Relaxed surfaces of SbTeSe4 (P2/m)

Miller indices refer to the conventional cell with roughly a = 6.8 Å, b = 3.9 Å, c = 6.9 Å, beta = 110.6°. A slab's termination, or an adsorbate's site, needn't be the most stable one. Unless it was free, the lattice is the bulk crystal's, which may come from another functional.

A (001) slab (2 Sb, 8 Se and 2 Te atoms), relaxed in r2SCAN+D4:
12
Lattice="3.8699 0 0 0 6.7625 0 0 0 23.8613" pbc="T T F"
Se 0 2.233 7.141
Se 1.935 5.639 7.149
Te 1.935 3.375 8.808
Sb 0 6.758 8.812
Se 1.935 1.124 10.478
Se 0 4.512 10.485
Se 1.935 3.284 13.383
Se 0 6.659 13.376
Sb 0 4.413 15.049
Te 1.935 1.033 15.053
Se 0 2.175 16.72
Se 1.935 5.532 16.712

A (110) slab (5 Sb, 20 Se and 5 Te atoms), relaxed in r2SCAN+D4 with the first 14 atoms held:
30
Lattice="6.6603 0 0 2.3906 7.4157 0 0 0 30.7776" pbc="T T F"
Se 4.3 0.736 12.012
Se 5.493 4.43 12.02
Se 1.167 1.628 13.734
Se 2.36 5.323 13.742
Te 5.465 0.331 14.528
Sb 6.66 4.039 14.528
Se 4.3 2.755 15.313
Se 5.493 6.45 15.321
Se 7.827 3.648 17.035
Se 9.02 7.342 17.043
Te 5.465 2.351 17.829
Sb 6.66 6.059 17.829
Se 3.102 1.054 18.622
Se 4.3 4.775 18.614
Se 2.573 1.26 6.983
Te 1.532 3.274 7.888
Sb 2.344 7.26 7.919
Se 5.759 2.352 8.231
Se 6.697 6.204 8.757
Se 3.517 6.942 10.205
Se 2.456 3.299 10.315
Te 7.795 5.753 11.16
Sb 6.671 2.012 11.303
Se 6.461 1.927 20.391
Se 7.825 5.711 20.388
Sb 4.22 0.721 21.015
Te 4.974 4.394 21.224
Se 3.016 3.113 21.96
Se 4.045 6.765 22.336
Se 8.487 6.218 22.712

A (211) slab (5 Sb, 20 Se and 5 Te atoms), relaxed in r2SCAN+D4 with the first 12 atoms held:
30
Lattice="7.7029 0 0 -1.8214 10.1152 0 0 0 24.31" pbc="T T F"
Te 3.876 8.974 10.279
Se 1.833 7.097 10.723
Se 5.855 7.088 10.892
Sb 3.815 5.222 11.325
Se 1.774 3.356 11.758
Se 5.796 3.347 11.927
Te 3.753 1.47 12.371
Se -0.111 9.708 12.816
Se 3.911 9.699 12.985
Sb 1.87 7.833 13.418
Se -0.17 5.967 13.85
Se 3.852 5.958 14.02
Sb -1.542 10.052 7.42
Se 4.048 8.582 7.502
Se 0.257 8.189 7.654
Te 6.204 6.39 8.371
Se 3.813 4.528 8.818
Se 0.195 4.592 8.799
Sb 5.829 2.72 9.337
Se 3.77 0.736 9.719
Se 0.179 0.653 9.925
Te 1.727 3.811 14.499
Se 3.779 2.17 15.037
Se -0.286 2.279 15.049
Sb 1.499 0.323 15.4
Se 5.53 8.592 16.015
Te -0.251 6.863 16.318
Se 1.717 8.451 16.267
Se 3.925 5.9 16.478
Se 2.045 4.682 17.141

A (011) slab (5 Sb, 20 Se and 5 Te atoms), relaxed in r2SCAN+D4 with the first 12 atoms held:
30
Lattice="6.7625 0 0 -2.3545 7.3343 0 0 0 29.9555" pbc="T T F"
Te 1.027 4.271 12.071
Se -0.113 1.827 12.831
Se -1.231 5.692 12.953
Sb 4.408 3.25 13.715
Se 3.284 0.809 14.476
Se 2.166 4.674 14.599
Te 1.027 2.229 15.358
Se 4.295 7.119 16.118
Se 5.532 3.65 16.241
Sb 4.408 1.209 17.002
Se 0.93 6.101 17.763
Se 2.166 2.632 17.886
Sb 6.692 0.044 7.12
Se 3.426 5.029 7.691
Se 4.566 1.337 7.769
Te 1.089 6.439 8.716
Se 1.222 0.573 9.347
Se -0.086 3.868 9.583
Sb 4.504 5.241 10.413
Se 3.3 2.908 11.141
Se 1.948 6.821 11.098
Te 1.066 0.229 18.583
Se 4.374 4.928 19.547
Se 5.451 1.629 19.693
Sb 2.008 6.323 20.325
Se 2.11 0.397 21.293
Se 0.965 4.045 21.268
Te -1.206 5.361 21.803
Se 5.764 1.725 22.151
Se 3.036 6.891 22.888

A (310) slab (6 Sb, 24 Se and 6 Te atoms), relaxed in r2SCAN+D4 with the first 14 atoms held:
36
Lattice="6.6603 0 0 2.3906 13.2212 0 0 0 25.4033" pbc="T T F"
Se 6.691 9.103 10.843
Se 5.493 2.485 10.857
Sb 0 0 11.373
Te 1.195 6.611 11.373
Se 2.36 4.118 11.904
Se 3.558 10.736 11.89
Se 5.493 5.883 12.709
Se 6.691 12.501 12.695
Sb 6.66 3.398 13.225
Te 7.856 10.009 13.225
Se 1.167 0.913 13.742
Se 2.36 7.516 13.755
Se 4.3 2.678 14.546
Se 5.493 9.281 14.56
Se 6.701 2.258 7.167
Te 3.556 13.034 7.698
Sb 2.679 6.369 7.851
Se 3.495 3.978 8.01
Se 4.913 10.647 8.361
Se 6.916 5.92 8.745
Se 8.022 12.249 8.745
Te 1.206 3.222 9.265
Sb 2.748 9.821 9.53
Se 2.493 0.813 9.659
Se 3.69 7.217 10.145
Sb 6.663 6.819 15.094
Te 5.572 0.19 15.298
Se 2.24 10.873 15.822
Se 0.968 4.294 15.902
Se 4.202 6.114 16.385
Te 5.203 3.872 16.695
Sb 6.663 9.93 16.888
Se 2.317 1.738 17.328
Se 7.749 7.707 17.414
Se 6.133 13.101 17.467
Se 6.8 0.946 17.622

A (121) slab (14 Sb, 56 Se and 14 Te atoms), relaxed in r2SCAN+D4:
84
Lattice="11.0424 0 0 0.2485 17.1122 0 0 0 26.4672" pbc="T T F"
Sb 5.874 13.73 7.128
Se 2.678 13.943 7.1
Se 8.53 13.891 7.147
Se 5.298 2.709 7.568
Se 5.75 11.258 7.9
Se 11.013 11.301 7.882
Te 2.591 11.647 7.914
Te 2.986 2.336 8.179
Sb 11.094 8.834 8.691
Se 2.92 8.516 8.847
Se 8.207 8.703 8.777
Se 3.192 17.008 8.813
Se 8.112 0.152 9.045
Sb 10.708 0.165 9.144
Se 0.229 5.804 9.397
Se 5.654 14.703 9.544
Te 8.451 14.676 9.614
Se 11.251 14.718 9.639
Se 5.578 6.093 9.663
Te 8.12 6.387 9.676
Se 10.872 3.614 10.119
Sb 5.626 3.54 10.447
Sb 5.831 11.999 10.517
Se 2.812 12.116 10.479
Se 8.591 3.187 10.573
Se 3 3.516 10.624
Se 8.505 11.904 10.571
Te 2.933 9.402 11.209
Se 11.074 9.406 11.239
Se 5.697 9.364 11.401
Te 2.95 0.576 11.657
Se 10.997 0.775 11.694
Se 5.615 0.552 11.781
Sb 0.211 6.8 12.238
Se 3.01 6.798 12.337
Se 8.365 6.907 12.268
Se 2.978 15.171 12.278
Sb 11.21 15.258 12.456
Se 8.522 15.465 12.538
Se 5.563 4.328 13.04
Te 8.375 4.229 13.234
Se 0.238 12.6 13.166
Te 8.499 12.785 13.234
Se 5.718 12.97 13.302
Se 0.144 4.13 13.427
Se 8.476 10.106 13.929
Sb 5.788 10.312 14.011
Se 2.698 1.66 14.131
Se 8.385 1.551 14.199
Sb 5.497 1.658 14.229
Se 2.978 10.399 14.189
Se 11.135 7.906 14.686
Se 5.753 7.683 14.773
Te 2.758 7.882 14.81
Se 0.259 16.207 15.067
Se 5.924 16.164 15.228
Te 3.023 16.169 15.258
Se 2.707 4.942 15.844
Se 8.159 5.271 15.894
Sb 11.168 13.572 15.95
Se 8.493 13.666 15.896
Sb 0.082 4.918 16.02
Se 3.145 13.454 15.988
Se 5.878 4.844 16.348
Te 8.63 2.071 16.791
Se 0.13 2.365 16.804
Se 5.747 10.853 16.828
Se 0.302 10.868 16.923
Te 8.547 10.895 16.853
Se 5.478 2.655 17.071
Sb 6.042 8.294 17.323
Se 8.638 8.306 17.422
Se 3.036 17.055 17.62
Se 2.764 8.563 17.654
Se 8.792 16.867 17.69
Sb 5.904 16.736 17.776
Te 2.722 6.123 18.288
Te 3.365 13.924 18.553
Se 5.985 14.27 18.585
Se 11.248 14.313 18.567
Se 0.41 5.749 18.899
Se 8.469 11.68 19.32
Sb 11.124 11.84 19.34
Se 3.278 11.627 19.368
